Relaxed structures from a DFT study of gaseous BrCl; name: bromine monochloride

They can include metastable forms and fragments. An ion may have rearranged or come apart. Learned potentials proposed many of the starting structures.

The neutral form of BrCl (1 Br and 1 Cl atoms, singlet), relaxed in ωB97X-D3(BJ):
2
pbc="F F F"
Br 0.317 0.225 -0.991
Cl -0.317 -0.225 0.991

The cation of BrCl (1 Br and 1 Cl atoms, charge +1, doublet), relaxed in ωB97X-D3(BJ):
2
pbc="F F F"
Br 0.291 0.212 -0.949
Cl -0.291 -0.212 0.949

The anion of BrCl (1 Br and 1 Cl atoms, charge -1, doublet), relaxed in ωB97X-D3(BJ):
2
pbc="F F F"
Br 0.389 0.284 -1.268
Cl -0.389 -0.284 1.268
